Relaxed surfaces of Ir3S8 (R-3)

Miller indices refer to the conventional cell with roughly a = 8.0 Å, c = 10.0 Å. A slab's termination, or an adsorbate's site, needn't be the most stable one. Unless it was free, the lattice is the bulk crystal's, which may come from another functional.

A (20-25) slab (18 Ir and 48 S atoms, net moment 3.4 μB), relaxed in r2SCAN with the first 31 atoms held:
66
Lattice="7.9932 0 0 3.9966 13.3132 0 0 0 27.5098" pbc="T T F"
S 1.138 0.369 11.714
S 4.886 7.07 11.689
S 3.997 10.33 11.764
Ir 3.997 2.486 12.015
Ir 5.995 9.143 12.015
Ir 9.992 9.143 12.015
S 6.855 4.603 12.316
S 7.993 7.956 12.265
S 7.103 11.215 12.341
S 1.969 5.362 12.672
S 2.028 3.268 13.085
S 5.135 4.026 13.441
S 8.883 10.728 13.416
S 3.997 0.674 13.492
Ir 7.993 6.143 13.742
Ir 5.995 12.8 13.742
Ir 9.992 12.8 13.742
S 2.858 8.26 14.043
S 3.997 11.613 13.993
S 7.103 1.559 14.068
S 5.965 9.019 14.399
S 6.025 6.925 14.812
S 0.89 1.071 15.143
S 7.993 4.331 15.219
S 9.132 7.683 15.168
Ir 1.998 3.144 15.469
Ir 5.995 3.144 15.469
Ir 3.997 9.8 15.469
S 3.997 1.957 15.72
S 3.107 5.216 15.796
S 6.855 11.918 15.77
S 2.947 0.206 7.402
S 5 0.223 7.491
S 3.945 3.088 8.514
S 7.958 0.514 8.67
Ir 2.032 1.814 8.734
Ir 5.905 1.86 8.728
S 7.024 3.918 8.908
S 8.86 3.494 9.916
S 7.972 6.728 10.173
S 3.976 4.276 10.362
Ir 1.938 5.511 10.406
Ir 6.033 5.473 10.356
Ir 3.957 12.269 10.469
S 2.867 0.942 10.597
S 3.047 7.564 10.615
S 5.987 1.75 10.991
S 10.033 12.934 11.367
S 9.968 12.601 16.15
S 10.036 10.586 16.564
S 4.885 4.688 16.878
S 5.329 11.12 16.923
Ir 3.998 0.215 17.13
Ir 5.952 6.664 17.128
Ir 9.986 6.686 17.123
S 4.001 8.061 17.172
S 7.982 5.538 17.278
S 6.84 2.179 17.541
S 1.983 2.92 17.871
S 2.036 0.887 18.235
S 5.27 1.416 18.653
Ir 7.994 3.837 18.792
S 2.346 6.484 19.32
S 5.67 6.473 19.412
S 6.144 4.593 19.967
S 9.27 5.071 20.265

A (11-23) slab (24 Ir and 64 S atoms, net moment 1.7 μB), relaxed in r2SCAN with the first 44 atoms held:
88
Lattice="11.372 0 0 -5.6184 12.6534 0 0 0 25.3713" pbc="T T F"
S 2.19 1.497 10.548
S 7.876 1.497 10.548
S 0.59 4.63 10.706
S 6.276 4.63 10.706
S 0.751 7.908 10.703
S 6.437 7.908 10.703
S -3.441 10.939 10.746
S 2.245 10.939 10.746
Ir 0.034 10.114 10.992
Ir 5.72 10.114 10.992
S -2.177 9.289 11.237
S 3.509 9.289 11.237
S -0.59 2.944 11.277
S 5.096 2.944 11.277
S -0.683 12.32 11.28
S 5.003 12.32 11.28
S -2.19 6.077 11.436
S 3.496 6.077 11.436
Ir 2.843 0 12.269
Ir 8.529 0 12.269
Ir 0.034 6.327 12.269
Ir 5.72 6.327 12.269
S 2.258 6.576 13.102
S 7.944 6.576 13.102
S 0.751 0.333 13.258
S 6.437 0.333 13.258
S 2.245 3.365 13.301
S 7.931 3.365 13.301
S 0.658 9.709 13.261
S 6.344 9.709 13.261
Ir 0.034 2.54 13.546
Ir 5.72 2.54 13.546
S 3.509 1.715 13.792
S 9.195 1.715 13.792
S -0.683 4.746 13.835
S 5.003 4.746 13.835
S -0.522 8.024 13.832
S 5.164 8.024 13.832
S -2.122 11.157 13.991
S 3.564 11.157 13.991
Ir 2.911 5.079 14.824
Ir 8.597 5.079 14.824
Ir 0.101 11.406 14.824
Ir 5.787 11.406 14.824
Ir 8.822 2.774 7.712
S -0.06 2.825 7.829
S 6.411 2.851 7.946
S 3.578 4.485 7.899
S 0.521 12.254 8.144
S 2.134 5.975 8.231
S 7.778 6.023 8.242
S -5.099 12.221 8.162
Ir -0.097 5.136 8.612
Ir 5.633 5.111 8.598
S -0.194 10.449 8.651
S 5.446 10.449 8.652
S 9.115 0.986 8.917
S 3.423 1.236 8.901
S -0.662 7.348 8.87
S 5.007 7.287 8.927
S 9.122 4.499 8.96
Ir -0.083 1.219 9.718
Ir 5.656 1.251 9.719
Ir 2.9 7.528 9.818
Ir -2.799 7.585 9.809
S -3.366 8.238 15.483
S 2.316 11.426 15.635
S -3.39 11.65 15.613
S 0.774 5.404 15.702
S 6.299 2.002 15.818
S 0.594 2 15.852
S 6.518 5.451 15.908
Ir 5.829 7.555 15.927
Ir 0.12 7.585 15.96
S -2.047 6.779 16.311
S 5.13 0.419 16.4
S 10.773 0.41 16.402
S 3.633 6.768 16.375
S 3.573 3.575 16.539
S 9.265 3.54 16.555
S 2.191 8.268 16.57
S -0.654 9.834 16.598
S 5.818 9.849 16.742
Ir -3.074 9.891 16.84
Ir 5.864 3.752 17.149
Ir 0.173 3.763 17.158
S 7.948 3.698 18.145
S 2.254 3.78 18.14

A (11-23) slab (24 Ir and 64 S atoms, net moment 3.2 μB), relaxed in r2SCAN:
88
Lattice="11.372 0 0 -5.6184 12.6534 0 0 0 24.5382" pbc="T T F"
S -2.618 6.421 7.625
Ir 8.919 0.261 7.741
Ir -0.25 6.428 7.655
S 0.01 0.289 7.825
S 2.039 6.347 7.769
S 6.505 0.339 7.968
S 3.668 1.895 7.977
S 2.192 3.365 8.187
S 7.911 3.367 8.24
S 0.827 9.765 8.203
S 6.333 9.77 8.163
Ir 5.732 2.57 8.607
S 5.399 8.066 8.647
Ir 0.014 2.569 8.692
S 5.049 4.788 8.823
S -0.452 8.306 8.83
S -2.035 11.333 8.845
S -0.635 4.674 8.852
S 3.596 11.156 8.984
S 9.206 1.899 9.124
Ir 2.877 5.081 9.714
Ir 8.649 5.109 9.676
Ir 0.174 11.449 9.738
Ir 5.762 11.398 9.746
S -3.294 11.722 10.435
S 6.376 5.42 10.462
S 2.346 11.645 10.617
S 6.388 2.138 10.725
S 0.735 5.4 10.655
S -3.345 8.467 10.66
S 0.737 2.079 10.795
S 2.339 8.44 10.757
Ir 5.792 7.654 10.943
Ir 0.123 7.656 11.054
S 5.148 0.505 11.22
S -2.114 6.83 11.21
S 3.579 6.804 11.206
S 10.864 0.473 11.327
S 3.543 3.583 11.423
S -0.508 9.907 11.389
S 5.187 9.871 11.416
S 9.245 3.619 11.466
Ir 5.763 3.835 12.223
Ir -2.712 10.188 12.22
Ir 0.126 3.829 12.315
Ir 2.982 10.13 12.318
S 8.016 4.045 13.072
S 2.346 4.081 13.115
S 0.778 10.411 13.149
S 6.455 10.446 13.122
S 6.397 7.191 13.211
S 8.003 0.834 13.328
S 2.31 0.86 13.332
S 0.741 7.16 13.318
Ir 5.766 0.008 13.484
Ir 0.097 0.01 13.595
S 5.152 5.585 13.743
S -0.499 5.526 13.814
S -2.068 11.878 13.781
S 5.154 2.264 13.883
S -2.076 8.673 13.922
S 3.616 11.851 13.878
S -0.488 2.244 14.076
S 3.565 8.595 14.103
Ir 3.012 2.583 14.824
Ir 0.097 8.869 14.8
Ir 5.88 8.92 14.792
Ir 8.612 2.555 14.862
S 8.055 5.765 15.414
S -3.326 9.161 15.554
S 0.84 2.876 15.715
S 6.524 2.99 15.686
S 2.305 8.984 15.693
S 0.723 12.012 15.708
Ir 5.875 5.095 15.846
Ir 0.157 5.094 15.932
S -5.128 12.251 15.891
S 9.35 4.297 16.298
S -0.556 10.552 16.335
S 3.697 4.299 16.351
S 5.309 10.548 16.375
S 2.221 5.769 16.561
S -0.616 7.325 16.57
S 5.879 7.375 16.713
S 3.85 1.317 16.769
Ir -3.03 7.403 16.797
Ir 6.139 1.236 16.883
S 8.507 1.244 16.913

A (2-1-13) slab (24 Ir and 64 S atoms, net moment 0.3 μB), relaxed in r2SCAN with the first 34 atoms held:
88
Lattice="11.372 0 0 -5.6184 12.6534 0 0 0 24.8425" pbc="T T F"
S 2.19 5.34 10.482
S 7.876 5.34 10.482
S -0.751 7.241 11.008
S 4.935 7.241 11.008
S 0.59 10.518 11.013
S 6.276 10.518 11.013
Ir -0.034 5.034 11.296
Ir 5.652 5.034 11.296
S 0.683 2.828 11.585
S 6.369 2.828 11.585
S -0.59 12.205 11.58
S 5.096 12.205 11.58
S 3.428 4.728 12.11
S 9.114 4.728 12.11
S -3.509 8.016 12.269
S 2.177 8.016 12.269
Ir 2.775 2.495 12.573
Ir 8.461 2.495 12.573
Ir -0.034 8.821 12.573
Ir 5.652 8.821 12.573
S -2.245 9.626 12.878
S 3.441 9.626 12.878
S 2.122 0.261 13.037
S 7.808 0.261 13.037
S -0.819 2.161 13.562
S 4.867 2.161 13.562
S 0.522 5.438 13.567
S 6.208 5.438 13.567
Ir -0.034 12.608 13.851
Ir 5.652 12.608 13.851
S -0.658 7.125 14.134
S 5.028 7.125 14.134
S 0.683 10.402 14.139
S 6.369 10.402 14.139
S 7.829 5.542 7.225
S 2.139 5.559 7.228
Ir 0.029 6.274 7.811
Ir 5.705 6.269 7.782
S -2.178 7.031 7.812
S 3.503 7.057 7.796
S -3.461 10.328 8.022
S 2.148 10.51 7.978
Ir -3.09 12.461 7.991
S 5.76 12.371 8.091
S -0.708 12.365 8.224
S 0.443 2.8 8.337
S 6.053 2.831 8.323
Ir 5.777 10.046 8.845
S -0.602 4.464 8.936
Ir 0.02 10.103 8.889
S 5.047 4.493 8.966
S 0.691 7.942 9.091
S 6.342 7.891 9.113
S 3.459 9.834 9.443
S -2.167 9.738 9.588
S 7.896 0.486 9.657
Ir 5.677 1.26 10.013
Ir 2.816 7.595 10.043
S 2.205 0.392 10.052
Ir 0.063 1.246 10.054
Ir -2.868 7.562 10.062
S 9.118 2.005 10.275
S 3.476 2.053 10.299
S -2.25 12.316 14.661
S 3.42 12.277 14.675
S 7.766 2.931 14.846
S 2.122 2.982 14.874
Ir 2.846 10.015 15.041
Ir -2.821 10.083 15.005
Ir -0.189 3.736 15.094
Ir 5.572 3.73 15.133
S 9.034 4.596 15.087
S 3.351 4.503 15.478
S -0.671 9.84 15.9
S 4.906 9.766 16.008
S 0.425 0.427 16.126
S 6.156 0.411 16.124
Ir -0.181 7.648 16.301
Ir 5.552 7.571 16.295
S 2.057 8.305 16.334
S -3.707 8.503 16.331
S -0.481 2.111 16.755
S 5.302 2.103 16.786
S 6.333 5.321 16.888
S -0.149 5.296 17.027
Ir 8.703 5.273 17.112
S 3.5 7.065 17.155
S -2.182 7.355 17.315

A (02-21) slab (12 Ir and 32 S atoms, net moment 0.3 μB), relaxed in RPBE:
44
Lattice="8.091 0 0 4.0455 7.124 0 0 0 26.8814" pbc="T T F"
S 8.165 7.023 7.23
S 8.99 3.947 7.257
S 4.079 6.938 7.342
S 6.873 3.933 7.402
Ir 9.913 5.932 8.543
Ir 6.28 6.034 8.548
Ir 8.098 2.129 8.671
S 2.033 1.145 9.166
S 3.128 4.258 9.692
S 6.825 0.551 9.786
S 8.097 5.762 9.836
S 4.958 5.164 10.349
S 5.154 1.646 10.548
S 8.082 3.533 10.525
S 2.065 1.145 11.302
Ir 2.023 3.508 11.792
Ir 6.061 3.503 11.769
Ir 8.09 7.043 11.843
S 10.099 5.852 12.367
S 4.042 3.454 13.005
S 7.195 1.81 13.092
S 6.929 5.339 13.062
S 8.987 2.785 13.789
S 5.208 6.38 13.819
S 4.049 1.14 13.876
S 10.128 5.866 14.514
Ir 4.046 4.675 15.038
Ir 2.03 1.092 15.112
Ir 6.068 1.087 15.089
S 6.026 3.45 15.58
S 2.937 2.949 16.334
S 8.1 1.062 16.357
S 7.179 6.555 16.533
S 4.04 5.957 17.045
S 9.357 4.044 17.096
S 4.963 0.337 17.189
S 6.058 3.45 17.715
Ir 8.084 2.466 18.21
Ir 5.856 5.685 18.333
Ir 10.314 5.786 18.339
S 1.218 0.662 19.479
S 8.057 4.781 19.539
S 7.192 0.648 19.624
S 3.972 4.695 19.651

A (02-21) slab with C added as an adsorbate (1 C, 12 Ir and 32 S atoms, net moment 0.2 μB), relaxed in RPBE with the first 30 atoms held:
45
Lattice="8.091 0 0 4.0455 7.124 0 0 0 26.8814" pbc="T T F"
S 8.99 3.947 6.007
S 8.165 7.023 5.98
S 4.079 6.938 6.092
S 6.873 3.933 6.152
Ir 9.913 5.932 7.293
Ir 6.28 6.034 7.298
Ir 8.098 2.129 7.421
S 2.033 1.145 7.916
S 3.128 4.258 8.442
S 6.825 0.551 8.536
S 8.097 5.762 8.586
S 4.958 5.164 9.099
S 5.154 1.646 9.298
S 8.082 3.533 9.275
S 2.065 1.145 10.052
Ir 2.023 3.508 10.542
Ir 6.061 3.503 10.519
Ir 8.09 7.043 10.593
S 10.099 5.852 11.117
S 7.195 1.81 11.842
S 4.042 3.454 11.755
S 6.929 5.339 11.812
S 8.987 2.785 12.539
S 4.049 1.14 12.626
S 5.208 6.38 12.569
S 10.128 5.866 13.264
Ir 6.068 1.087 13.839
Ir 4.046 4.675 13.788
Ir 2.03 1.092 13.862
S 6.026 3.45 14.33
S 8.107 1.015 15.108
S 2.908 2.979 15.099
S 7.188 6.537 15.155
S 4.963 0.394 15.84
S 9.276 4.011 15.897
S 4.031 5.84 15.869
S 6.17 3.54 16.565
Ir 8.095 2.329 17.002
Ir 10.072 5.882 17.03
Ir 6.114 5.831 17.077
S 1.657 1.003 18.111
S 6.912 0.692 18.353
S 8.132 5.699 18.365
C 4.413 7.083 18.708
S 4.675 5.433 19.029

A (02-21) slab (12 Ir and 32 S atoms, net moment 0.2 μB), relaxed in RPBE with the first 30 atoms held:
44
Lattice="8.091 0 0 4.0455 7.124 0 0 0 26.8814" pbc="T T F"
S 8.99 3.947 6.007
S 8.165 7.023 5.98
S 4.079 6.938 6.092
S 6.873 3.933 6.152
Ir 9.913 5.932 7.293
Ir 6.28 6.034 7.298
Ir 8.098 2.129 7.421
S 2.033 1.145 7.916
S 3.128 4.258 8.442
S 6.825 0.551 8.536
S 8.097 5.762 8.586
S 4.958 5.164 9.099
S 5.154 1.646 9.298
S 8.082 3.533 9.275
S 2.065 1.145 10.052
Ir 2.023 3.508 10.542
Ir 6.061 3.503 10.519
Ir 8.09 7.043 10.593
S 10.099 5.852 11.117
S 7.195 1.81 11.842
S 4.042 3.454 11.755
S 6.929 5.339 11.812
S 8.987 2.785 12.539
S 4.049 1.14 12.626
S 5.208 6.38 12.569
S 10.128 5.866 13.264
Ir 6.068 1.087 13.839
Ir 4.046 4.675 13.788
Ir 2.03 1.092 13.862
S 6.026 3.45 14.33
S 8.098 1.028 15.083
S 2.931 2.948 15.11
S 7.192 6.494 15.134
S 4.049 5.941 15.798
S 4.928 0.345 15.851
S 9.325 3.969 15.923
S 6.116 3.499 16.527
Ir 8.186 2.172 17.014
Ir 6.009 5.918 17.046
Ir 10.155 5.9 17.034
S 2.035 1.096 17.692
S 7.073 0.509 18.343
S 8.081 5.459 18.307
S 4.121 5.833 18.737
